Relaxed structures from a DFT study of a Si vacancy near the interface of SiO2 on Si(001) (model 3)

They can include metastable forms and reference structures, such as a clean host or a free molecule. Learned potentials proposed many of the starting structures, and made any amorphous part.

A periodic cell (H6O69Si132, charge -4), relaxed in r2SCAN:
207
Lattice="10.8886 0 0 0 10.8886 0 0.5359 0.1607 30.0152" pbc="T T T"
O 2.56 8.391 0.181
O 8.343 2.674 0.291
Si 4.307 4.246 0.738
Si 9.551 8.826 0.744
Si 3.834 9.348 0.658
Si 1.324 1.266 0.807
Si 7.306 1.5 0.83
Si 7.565 7.349 0.8
Si 1.151 7.674 0.833
Si 9.437 3.774 0.899
Si 2.638 5.608 1.917
Si 5.588 8.191 1.893
Si 5.669 2.78 2.09
Si 8.386 5.521 2.07
Si 8.481 10.695 2.064
Si 2.802 10.867 2.104
Si 0.064 2.615 2.223
Si 1.398 9.251 3.186
Si 4.241 6.763 3.286
Si 9.866 6.95 3.26
Si 4.229 1.38 3.356
Si 1.49 4.111 3.381
Si 7.015 4.135 3.427
Si 6.895 9.526 3.375
Si 9.668 1.206 3.536
Si 2.854 2.72 4.726
Si 5.573 5.439 4.737
Si 0.116 5.481 4.723
Si 8.305 8.086 4.664
Si 2.881 8.154 4.659
Si 0.203 10.685 4.718
Si 5.578 10.907 4.745
Si 8.325 2.692 4.782
Si 1.497 1.281 6.056
Si 6.938 1.358 6.128
Si 4.218 4.073 6.1
Si 9.709 4.063 6.103
Si 1.543 6.783 6.071
Si 6.944 6.801 6.099
Si 4.215 9.5 6.073
Si 9.635 9.45 6.086
Si 0.153 2.661 7.442
Si 8.312 5.41 7.439
Si 0.141 8.116 7.43
Si 2.862 10.857 7.442
Si 5.579 2.722 7.465
Si 2.87 5.432 7.469
Si 5.577 8.161 7.459
Si 8.312 10.857 7.455
Si 4.212 1.35 8.795
Si 9.663 1.333 8.837
Si 1.513 4.033 8.807
Si 6.959 4.068 8.827
Si 4.226 6.8 8.844
Si 9.684 6.757 8.806
Si 1.482 9.494 8.8
Si 6.931 9.523 8.831
Si 11.038 5.385 10.149
Si 8.307 8.124 10.123
Si 2.884 2.701 10.168
Si 8.299 2.702 10.191
Si 5.609 5.433 10.173
Si 2.838 8.163 10.176
Si 11.025 10.844 10.17
Si 5.556 10.912 10.155
Si 1.524 1.326 11.506
Si 4.256 4.065 11.531
Si 9.683 4.061 11.545
Si 1.508 6.74 11.52
Si 6.974 6.793 11.539
Si 9.635 9.468 11.499
Si 4.184 9.576 11.516
Si 6.879 1.382 11.557
Si 11.066 2.683 12.824
Si 10.964 8.063 12.808
Si 5.577 8.209 12.779
Si 8.226 10.818 12.781
Si 2.924 5.425 12.862
Si 8.33 5.429 12.896
Si 2.852 10.902 12.924
Si 5.561 2.761 12.967
Si 9.615 1.283 14.041
Si 1.429 9.416 14.108
Si 1.583 4.022 14.188
Si 4.276 6.888 14.179
Si 6.876 9.513 14.226
Si 6.978 4.14 14.326
Si 9.664 6.77 14.31
Si 4.188 1.407 14.355
Si 10.868 10.715 15.34
Si 8.387 2.648 15.47
Si 11.117 5.37 15.528
Si 2.812 8.163 15.48
Si 5.765 5.75 15.6
Si 8.243 8.166 15.594
Si 5.58 10.9 15.629
Si 3.047 2.966 15.713
O 1.037 0.818 16.132
Si 10.101 3.642 16.718
Si 4.217 4.628 16.814
Si 1.789 6.544 16.84
Si 4.008 9.619 16.845
Si 9.376 9.732 16.843
Si 7.27 1.142 16.873
Si 0.808 2.009 17.195
O 2.329 2.591 17.215
Si 6.898 7.113 17.227
O 3.015 5.601 17.411
O 8.336 10.889 17.419
H 3.114 10.538 17.61
O 5.008 4.01 18.119
H 9.698 4.022 18.09
O 6.76 1.99 18.199
O 1.058 7.175 18.175
O 9.974 8.983 18.202
Si 5.371 8.522 18.346
O 11.206 1.289 18.577
Si 6.301 3.396 18.845
O 7.544 4.445 18.945
Si 10.602 7.664 18.902
O 9.541 6.428 18.972
Si 7.956 6.025 19.112
O 5.984 9.795 19.245
O 4.745 7.523 19.528
Si 10.895 1.246 20.14
O 5.819 3.106 20.359
O 11.029 8.116 20.412
O 9.301 1.175 20.5
O 7.697 6.327 20.727
Si 5.633 10.391 20.705
O 0.663 10.765 20.736
O 4.64 0.778 20.752
O 0.628 2.576 20.795
O 3.231 2.943 21.035
Si 4.543 7.67 21.123
Si 4.706 2.33 21.214
Si 10.896 9.416 21.354
O 7.005 10.896 21.382
O 1.576 4.946 21.458
O 3.022 7.251 21.498
O 4.89 9.205 21.543
Si 8.57 0.243 21.616
Si 1.775 3.328 21.631
O 9.314 9.692 21.612
O 5.497 6.699 21.991
Si 6.994 6.126 22.173
Si 2.319 6.073 22.352
O 6.941 4.568 22.646
O 5.203 2.509 22.752
O 0.734 9.153 22.767
O 8.752 0.944 23.056
O 1.569 2.827 23.152
O 3.456 5.254 23.162
O 1.321 6.705 23.446
O 7.697 6.961 23.38
Si 6.174 3.496 23.6
H 1.973 3.287 23.897
Si 0.632 8.073 23.962
O 9.993 7.739 24.283
O 7.21 2.572 24.421
Si 8.116 1.233 24.509
O 5.291 4.314 24.683
Si 3.905 5.138 24.706
Si 8.548 7.226 24.74
O 7.211 10.834 24.944
O 4.096 6.608 25.326
O 1.341 8.656 25.267
O 2.698 4.307 25.402
O 9.355 1.514 25.503
O 8.677 5.837 25.567
O 7.928 8.399 25.682
O 5.423 8.877 25.718
H 2.851 10.603 25.788
Si 6.866 9.601 25.957
O 0.713 2.837 26.285
Si 4.541 7.706 26.44
Si 2.136 9.484 26.416
Si 10.12 2.289 26.709
Si 1.996 3.712 26.75
O 9.252 3.626 27.027
O 3.222 8.429 27.031
Si 8.925 5.22 27.063
O 3.078 2.722 27.418
O 6.866 10.246 27.436
O 5.245 4.23 27.465
O 1.1 10.064 27.494
O 5.392 6.902 27.556
O 1.637 4.957 27.702
O 10.146 6.052 27.73
O 5.329 1.518 27.814
O 10.288 1.187 27.878
O 7.55 5.401 27.872
Si 4.536 2.901 28.105
Si 5.975 5.512 28.179
Si 6.093 0.268 28.555
Si 11.023 10.79 28.595
Si 0.526 5.647 28.7
O 9.992 9.698 29.183
O 5.02 10.212 29.302
H 7.787 7.265 29.382
O 7.194 0.926 29.517
O 1.174 6.886 29.474
O 10.865 4.451 29.626
O 4.394 3.224 29.669
O 1 0.425 29.831
O 5.695 5.454 29.765
H 2.457 2.38 29.888

A periodic cell (H6O69Si132, charge -2), relaxed in r2SCAN:
207
Lattice="10.8886 0 0 0 10.8886 0 0.5359 0.1607 30.0152" pbc="T T T"
Si 10.1 8.102 0.089
O 8.29 2.717 0.26
O 2.648 8.445 0.486
Si 4.271 4.336 0.748
Si 7.794 7.324 0.706
Si 3.975 9.408 0.703
Si 1.365 1.307 0.773
Si 7.256 1.55 0.819
Si 9.433 3.774 0.8
Si 1.277 7.97 1.463
Si 5.8 8.266 1.849
Si 8.514 10.812 1.948
Si 8.486 5.523 2.049
Si 2.651 5.717 1.956
Si 2.961 0.139 2.066
Si 5.686 2.893 2.06
Si 0.091 2.667 2.157
Si 4.362 6.847 3.232
Si 9.988 6.929 3.24
Si 1.605 9.511 3.277
Si 7.028 9.635 3.329
Si 4.326 1.495 3.382
Si 1.522 4.149 3.354
Si 7.073 4.196 3.413
Si 9.634 1.304 3.461
Si 8.414 8.157 4.592
Si 5.659 0.06 4.718
Si 2.902 2.793 4.715
Si 0.18 5.492 4.739
Si 5.643 5.513 4.712
Si 3.009 8.214 4.654
Si 0.192 10.825 4.686
Si 8.381 2.772 4.778
Si 1.544 1.354 6.033
Si 1.616 6.839 6.031
Si 7.032 6.878 6.043
Si 6.998 1.414 6.101
Si 4.278 4.145 6.073
Si 9.749 4.122 6.118
Si 9.703 9.505 6.051
Si 4.293 9.579 6.072
Si 0.201 2.712 7.437
Si 5.627 2.771 7.437
Si 2.93 5.493 7.447
Si 8.356 5.482 7.426
Si 0.212 8.173 7.397
Si 5.65 8.211 7.426
Si 2.902 10.914 7.422
Si 8.369 10.906 7.426
Si 4.255 1.404 8.772
Si 9.716 1.371 8.818
Si 1.567 4.089 8.783
Si 7 4.122 8.8
Si 9.738 6.82 8.776
Si 4.289 6.853 8.815
Si 1.536 9.546 8.784
Si 6.989 9.571 8.801
Si 5.601 0.06 10.139
Si 0.19 5.435 10.135
Si 8.353 8.172 10.118
Si 2.925 2.747 10.165
Si 8.341 2.745 10.176
Si 5.647 5.473 10.169
Si 2.892 8.204 10.167
Si 0.185 10.885 10.172
Si 1.565 1.369 11.512
Si 6.928 1.412 11.538
Si 4.292 4.108 11.535
Si 9.724 4.103 11.533
Si 1.544 6.784 11.507
Si 7.015 6.83 11.527
Si 9.677 9.51 11.497
Si 4.239 9.606 11.512
Si 10.996 8.088 12.834
Si 5.618 8.231 12.808
Si 8.262 10.855 12.812
Si 11.096 2.717 12.856
Si 2.942 5.46 12.89
Si 8.364 5.46 12.917
Si 2.891 10.935 12.943
Si 5.607 2.786 12.981
Si 9.64 1.325 14.082
Si 1.46 9.447 14.125
Si 1.593 4.062 14.229
Si 4.308 6.906 14.202
Si 7.01 4.166 14.346
Si 9.693 6.791 14.344
Si 6.924 9.53 14.251
Si 4.239 1.423 14.375
Si 10.907 10.746 15.399
Si 2.828 8.18 15.523
Si 8.411 2.68 15.55
Si 11.126 5.379 15.607
Si 5.783 5.758 15.648
Si 8.269 8.183 15.659
Si 5.616 10.911 15.666
Si 3.068 2.973 15.757
O 1.083 0.843 16.169
Si 10.145 3.63 16.818
Si 7.291 1.148 16.932
Si 4.232 4.631 16.859
Si 1.805 6.563 16.902
Si 4.02 9.652 16.865
Si 9.415 9.743 16.911
Si 0.861 1.989 17.289
O 2.372 2.598 17.259
Si 6.899 7.126 17.272
O 3.034 5.613 17.435
O 8.373 10.906 17.455
H 3.126 10.584 17.609
O 5.019 4.003 18.144
O 6.754 1.979 18.238
H 9.739 4.019 18.182
O 1.075 7.185 18.227
O 10.007 8.985 18.25
Si 5.341 8.53 18.373
O 0.404 1.215 18.64
Si 6.301 3.386 18.893
O 7.549 4.433 18.931
O 9.54 6.422 18.955
Si 10.61 7.653 18.962
Si 7.963 6.007 19.14
O 5.965 9.787 19.259
O 4.638 7.539 19.494
Si 10.912 1.181 20.205
O 5.808 3.095 20.39
O 9.299 1.117 20.458
O 11.009 8.069 20.476
O 7.691 6.301 20.732
Si 5.596 10.374 20.728
O 4.607 0.763 20.754
O 0.627 2.524 20.843
O 0.64 10.701 20.842
O 3.224 2.931 21.072
Si 4.467 7.644 21.106
Si 4.694 2.308 21.251
Si 10.831 9.356 21.438
O 6.97 10.899 21.376
O 1.542 4.907 21.508
O 2.959 7.224 21.513
O 4.856 9.168 21.536
Si 8.541 0.214 21.588
O 9.238 9.64 21.58
Si 1.766 3.293 21.686
O 5.426 6.615 21.879
Si 6.927 6.105 22.158
Si 2.3 6.033 22.397
O 6.911 4.561 22.668
O 5.224 2.459 22.773
O 0.559 9.059 22.889
O 8.762 0.932 23.005
O 1.573 2.775 23.2
O 3.457 5.211 23.175
O 7.548 7.041 23.325
O 1.334 6.659 23.518
Si 6.184 3.458 23.627
H 1.961 3.241 23.949
Si 0.504 7.935 24.055
O 9.903 7.423 24.322
O 7.254 2.54 24.416
Si 8.137 1.177 24.473
O 5.268 4.234 24.713
Si 3.895 5.083 24.726
Si 8.38 7.13 24.721
O 7.215 10.781 24.871
O 4.112 6.563 25.314
O 2.665 4.276 25.419
O 8.234 5.664 25.42
O 1.107 8.548 25.403
H 2.85 10.373 25.37
O 9.408 1.356 25.452
O 7.898 8.356 25.685
O 5.408 8.87 25.674
Si 6.848 9.591 25.924
O 0.583 2.923 26.346
Si 2.138 9.46 26.272
Si 4.53 7.701 26.397
Si 10.043 2.199 26.69
Si 1.905 3.765 26.771
O 8.963 3.401 26.903
Si 8.645 4.994 26.856
O 3.199 8.423 26.956
O 9.974 5.791 27.272
O 1.35 10.338 27.359
O 6.818 10.314 27.377
O 2.935 2.772 27.516
O 5.062 4.288 27.478
O 5.381 6.944 27.545
O 1.562 5.08 27.656
O 5.218 1.561 27.835
O 10.275 1.124 27.884
O 7.433 5.274 27.867
Si 4.42 2.939 28.147
Si 5.877 5.527 28.169
Si 11.105 5.615 28.419
Si 6.045 0.316 28.52
Si 11.192 10.8 28.519
O 10.376 9.486 28.991
O 11.255 7.03 29.132
H 7.886 7.127 29.345
O 5.013 10.206 29.269
O 10.698 4.431 29.426
O 7.119 0.981 29.509
O 4.363 3.281 29.72
O 1.08 0.43 29.815
O 5.633 5.537 29.763
H 2.436 2.455 29.861

A periodic cell (H6O69Si132), relaxed in r2SCAN:
207
Lattice="10.8886 0 0 0 10.8886 0 0.5359 0.1607 30.0152" pbc="T T T"
O 8.287 2.598 0.209
O 2.299 8.338 0.428
Si 9.352 9.031 0.583
Si 3.668 9.282 0.641
Si 1.305 1.293 0.72
Si 4.498 4.064 0.651
Si 7.514 7.379 0.695
Si 7.24 1.455 0.785
Si 9.374 3.701 0.809
Si 0.676 7.995 0.997
Si 5.533 8.167 1.812
Si 8.348 5.494 1.924
Si 2.816 0.053 2.028
Si 8.403 10.715 2.039
Si 5.748 2.722 2.131
Si 3.031 5.143 2.118
Si 10.888 2.551 2.162
Si 9.942 6.78 3.082
Si 1.453 9.37 3.143
Si 4.267 1.343 3.338
Si 4.298 6.735 3.265
Si 6.87 9.472 3.311
Si 1.465 3.96 3.361
Si 7.056 4.145 3.399
Si 9.64 1.171 3.509
Si 8.399 8.058 4.513
Si 2.87 8.116 4.585
Si 2.908 2.643 4.731
Si 0.168 5.422 4.666
Si 5.624 5.398 4.742
Si 0.195 10.681 4.699
Si 5.597 10.849 4.717
Si 8.337 2.674 4.753
Si 1.501 1.255 6.036
Si 1.547 6.765 6.013
Si 7.02 6.797 6.013
Si 9.64 9.416 6.024
Si 4.211 9.462 6.015
Si 6.936 1.338 6.082
Si 9.724 4.042 6.058
Si 4.228 4.056 6.075
Si 0.171 2.649 7.412
Si 5.587 2.69 7.44
Si 2.876 5.423 7.427
Si 8.334 5.391 7.395
Si 0.145 8.093 7.383
Si 5.615 8.136 7.381
Si 2.874 10.818 7.407
Si 8.319 10.834 7.4
Si 4.21 1.323 8.761
Si 9.672 1.311 8.784
Si 1.526 4.025 8.771
Si 6.968 4.054 8.781
Si 9.694 6.741 8.764
Si 4.256 6.781 8.78
Si 1.485 9.469 8.76
Si 6.936 9.507 8.773
Si 2.888 2.684 10.148
Si 5.616 5.415 10.147
Si 11.046 5.374 10.127
Si 2.865 8.142 10.138
Si 8.309 8.111 10.091
Si 11.037 10.835 10.143
Si 5.566 10.885 10.129
Si 8.311 2.684 10.16
Si 1.526 1.317 11.496
Si 6.89 1.362 11.522
Si 9.688 4.05 11.522
Si 4.259 4.054 11.514
Si 1.518 6.734 11.489
Si 6.975 6.782 11.51
Si 9.638 9.461 11.465
Si 4.2 9.55 11.5
Si 11.068 2.674 12.844
Si 10.976 8.059 12.808
Si 5.588 8.188 12.8
Si 8.226 10.807 12.789
Si 2.923 5.419 12.872
Si 8.332 5.421 12.9
Si 2.861 10.892 12.931
Si 5.574 2.743 12.968
Si 9.602 1.284 14.054
Si 1.437 9.411 14.119
Si 1.57 4.03 14.21
Si 4.287 6.864 14.198
Si 6.89 9.499 14.244
Si 6.972 4.138 14.331
Si 9.667 6.772 14.311
Si 4.207 1.385 14.369
Si 10.883 10.727 15.381
Si 8.378 2.652 15.515
Si 2.821 8.152 15.517
Si 11.11 5.377 15.567
Si 8.257 8.165 15.638
Si 3.049 2.954 15.75
Si 5.77 5.739 15.655
Si 5.588 10.883 15.672
O 1.049 0.86 16.114
Si 10.101 3.645 16.756
Si 7.267 1.141 16.93
Si 4.219 4.608 16.868
Si 1.788 6.543 16.89
Si 4.005 9.615 16.888
Si 9.396 9.736 16.895
Si 0.807 2.009 17.231
O 2.329 2.594 17.238
Si 6.906 7.121 17.273
O 3.012 5.588 17.424
O 8.346 10.891 17.433
H 3.086 10.556 17.589
H 9.684 4.033 18.116
O 6.761 1.992 18.231
O 5.011 3.99 18.15
O 1.06 7.179 18.203
O 9.986 8.975 18.224
Si 5.371 8.536 18.406
O 11.156 1.262 18.559
Si 6.305 3.394 18.904
O 7.545 4.452 18.945
O 9.545 6.426 18.977
Si 10.607 7.661 18.956
Si 7.968 6.019 19.168
O 5.976 9.822 19.26
O 4.767 7.515 19.555
Si 10.896 1.248 20.149
O 5.832 3.113 20.407
O 11.027 8.122 20.448
O 9.311 1.188 20.537
O 0.66 2.59 20.732
Si 5.645 10.4 20.747
O 0.687 10.77 20.707
O 4.659 0.789 20.791
O 7.702 6.33 20.759
O 3.244 2.953 21.063
Si 4.548 7.668 21.163
Si 4.71 2.338 21.269
O 1.574 4.959 21.415
Si 10.932 9.443 21.379
O 7.032 10.879 21.401
O 3.022 7.258 21.502
Si 1.772 3.346 21.616
O 4.904 9.202 21.56
Si 8.587 0.259 21.667
O 9.359 9.724 21.672
O 5.501 6.692 22.021
Si 7 6.127 22.217
Si 2.294 6.077 22.336
O 6.955 4.569 22.675
O 5.207 2.522 22.801
O 0.824 9.193 22.761
O 8.728 0.976 23.101
O 1.51 2.853 23.133
O 3.413 5.247 23.162
O 1.273 6.703 23.413
O 7.703 6.965 23.418
Si 6.172 3.52 23.642
H 1.894 3.313 23.884
Si 0.651 8.099 23.934
O 9.988 7.869 24.23
O 7.193 2.607 24.494
Si 8.133 1.292 24.564
O 5.283 4.373 24.698
Si 3.91 5.219 24.69
Si 8.593 7.283 24.738
O 7.274 10.89 25.078
O 4.131 6.717 25.233
O 1.369 8.623 25.26
O 9.404 1.64 25.505
O 2.724 4.489 25.511
O 8.838 5.917 25.586
O 7.946 8.408 25.72
O 5.443 8.916 25.767
H 2.844 10.623 25.767
Si 6.896 9.611 26.008
O 0.714 3.069 26.322
Si 4.533 7.735 26.424
Si 2.143 9.491 26.38
Si 10.15 2.435 26.698
Si 2.008 3.896 26.831
O 3.222 8.457 27.047
O 9.245 3.718 27.097
Si 8.968 5.317 27.088
O 3.041 2.828 27.479
O 5.333 4.13 27.464
O 1.076 10.06 27.454
O 6.857 10.164 27.537
O 5.29 6.841 27.558
O 5.217 1.386 27.752
O 7.548 5.519 27.817
O 10.38 1.325 27.859
O 1.686 5.122 27.857
O 10.136 6.132 27.888
Si 4.546 2.829 28.053
Si 5.979 5.481 28.115
Si 11.035 10.874 28.497
Si 5.958 0.163 28.552
Si 11.394 5.695 28.846
O 9.885 9.875 29.068
H 7.754 7.283 29.286
O 4.849 10.087 29.264
O 6.967 0.856 29.607
O 10.879 4.361 29.612
O 4.513 3.053 29.659
O 5.754 5.369 29.73
O 1.034 0.386 29.785
H 2.409 2.464 29.844
O 0.981 6.845 29.886

A periodic cell (H6O69Si132, charge +2), relaxed in r2SCAN:
207
Lattice="10.8886 0 0 0 10.8886 0 0.5359 0.1607 30.0152" pbc="T T T"
O 8.404 2.598 0.184
H 2.168 2.831 0.386
Si 3.673 9.453 0.507
Si 7.483 1.347 0.747
Si 1.468 1.586 0.746
Si 6.575 6.573 0.669
Si 9.394 3.779 0.793
Si 4.602 4.048 0.769
Si 5.272 8.14 1.835
Si 2.914 5.26 1.91
Si 2.785 0.125 2.019
Si 8.168 5.413 1.983
Si 10.501 8.763 1.961
Si 5.876 2.595 2.121
Si 8.627 10.559 2.072
Si 10.848 2.609 2.174
Si 9.578 6.902 3.206
Si 6.841 9.448 3.207
Si 4.245 1.387 3.348
Si 1.459 4.046 3.293
Si 4.078 6.742 3.3
Si 1.371 9.629 3.338
Si 9.584 1.244 3.547
Si 6.965 4.095 3.512
Si 0.088 5.493 4.59
Si 2.729 8.158 4.634
Si 2.853 2.722 4.717
Si 5.503 5.452 4.744
Si 8.181 8.13 4.662
Si 5.567 10.84 4.66
Si 8.284 2.689 4.837
Si 0.129 10.88 4.867
Si 1.407 6.815 6.035
Si 4.144 9.506 6
Si 6.861 1.328 6.096
Si 1.482 1.397 6.123
Si 4.146 4.105 6.095
Si 9.673 4.118 6.056
Si 6.871 6.812 6.09
Si 9.555 9.494 6.069
Si 5.52 2.711 7.444
Si 8.266 5.431 7.417
Si 2.778 5.471 7.435
Si 10.937 8.146 7.421
Si 5.502 8.185 7.428
Si 2.839 10.872 7.426
Si 11.001 2.754 7.465
Si 8.243 10.876 7.46
Si 4.151 1.371 8.791
Si 9.606 1.377 8.801
Si 1.458 4.1 8.822
Si 6.902 4.084 8.784
Si 4.151 6.827 8.802
Si 9.605 6.792 8.794
Si 1.421 9.526 8.761
Si 6.851 9.545 8.806
Si 5.544 5.451 10.148
Si 8.232 8.152 10.127
Si 2.827 2.732 10.175
Si 8.247 2.728 10.189
Si 10.973 5.434 10.166
Si 2.787 8.192 10.165
Si 5.508 10.928 10.171
Si 10.977 10.884 10.155
Si 1.46 1.363 11.509
Si 6.831 1.412 11.547
Si 4.201 4.098 11.53
Si 9.618 4.099 11.545
Si 1.444 6.792 11.513
Si 6.898 6.813 11.522
Si 9.572 9.512 11.477
Si 4.127 9.594 11.519
Si 10.908 8.104 12.83
Si 5.529 8.226 12.816
Si 8.173 10.853 12.816
Si 11.008 2.712 12.868
Si 2.86 5.466 12.882
Si 8.268 5.46 12.925
Si 2.798 10.936 12.949
Si 5.521 2.788 12.991
Si 9.54 1.333 14.082
Si 1.373 9.456 14.128
Si 1.51 4.077 14.216
Si 4.226 6.904 14.205
Si 9.61 6.806 14.328
Si 6.835 9.536 14.257
Si 4.157 1.421 14.374
Si 6.921 4.172 14.355
Si 10.835 10.768 15.405
Si 2.767 8.196 15.519
Si 8.331 2.691 15.559
Si 11.05 5.398 15.593
Si 8.215 8.207 15.645
Si 3.011 2.998 15.738
Si 5.725 5.784 15.653
Si 5.531 10.914 15.683
O 1.022 0.9 16.101
Si 10.075 3.653 16.804
Si 7.209 1.164 16.95
Si 4.175 4.651 16.872
Si 1.743 6.58 16.883
Si 3.953 9.644 16.899
Si 9.352 9.77 16.931
O 2.317 2.631 17.228
Si 0.806 2.022 17.256
Si 6.873 7.143 17.263
O 2.965 5.625 17.413
O 8.294 10.92 17.445
H 3.038 10.577 17.614
O 4.963 4.017 18.14
O 6.687 2.002 18.246
H 9.678 4.037 18.17
O 1.03 7.236 18.183
O 9.941 9.007 18.253
Si 5.336 8.545 18.391
O 0.349 1.239 18.586
Si 6.254 3.419 18.901
O 7.505 4.463 18.89
O 9.523 6.434 18.915
Si 10.576 7.677 18.955
Si 7.953 6.019 19.133
O 5.956 9.822 19.234
O 4.741 7.507 19.522
Si 10.93 1.2 20.17
O 5.79 3.166 20.409
O 9.326 1.107 20.455
O 11.011 8.085 20.453
O 7.719 6.31 20.725
Si 5.643 10.386 20.732
O 0.705 10.721 20.749
O 4.685 0.791 20.777
O 0.654 2.543 20.797
O 3.241 2.911 21.147
Si 4.548 7.648 21.135
Si 4.726 2.328 21.289
Si 10.936 9.39 21.407
O 7.044 10.831 21.376
O 1.579 4.91 21.537
O 3.039 7.195 21.49
O 4.888 9.187 21.531
Si 8.602 0.212 21.608
Si 1.765 3.288 21.696
O 9.363 9.675 21.686
O 5.521 6.678 21.973
Si 7.015 6.117 22.18
Si 2.385 6.022 22.39
O 6.996 4.568 22.676
O 5.298 2.473 22.801
O 0.815 9.101 22.788
O 8.784 0.991 23.002
O 1.506 2.779 23.208
O 3.554 5.197 23.16
O 7.712 7.002 23.352
Si 6.267 3.473 23.633
O 1.497 6.686 23.558
H 1.946 3.214 23.943
Si 0.712 8.027 23.985
O 10.087 7.594 24.234
Si 8.232 1.243 24.483
O 7.31 2.571 24.478
O 5.38 4.269 24.736
Si 4.014 5.117 24.694
Si 8.62 7.174 24.677
H 3.277 10.257 25.009
O 7.391 10.821 24.982
O 4.252 6.58 25.325
O 1.306 8.678 25.333
O 9.526 1.512 25.417
O 8.653 5.729 25.448
O 2.809 4.353 25.464
O 5.625 8.816 25.643
O 8.111 8.343 25.7
Si 7.048 9.55 25.921
Si 2.464 9.578 26.02
O 0.837 2.893 26.331
Si 4.689 7.717 26.373
Si 10.252 2.265 26.634
Si 2.128 3.743 26.787
Si 9.007 5.143 26.909
O 3.395 8.535 26.897
O 9.315 3.551 27.014
O 1.819 10.72 26.976
O 6.96 10.13 27.449
O 3.221 2.767 27.484
O 5.397 4.261 27.495
O 10.256 5.996 27.491
O 5.474 6.935 27.607
O 5.509 1.5 27.708
O 10.482 1.103 27.768
O 1.77 4.943 27.821
O 7.718 5.439 27.859
Si 4.724 2.873 28.03
Si 6.147 5.551 28.082
Si 0.852 0.167 28.224
Si 6.177 0.216 28.471
Si 0.536 5.683 28.565
O 11.363 9.609 28.88
O 1.032 7.04 29.28
O 5.017 10.267 29.252
O 1.623 1 29.367
O 7.248 0.804 29.526
H 7.761 7.359 29.509
O 4.758 3.136 29.629
O 10.812 4.631 29.635
O 6.049 5.498 29.83
Si 1.222 8.544 29.875
O 2.85 8.826 29.998
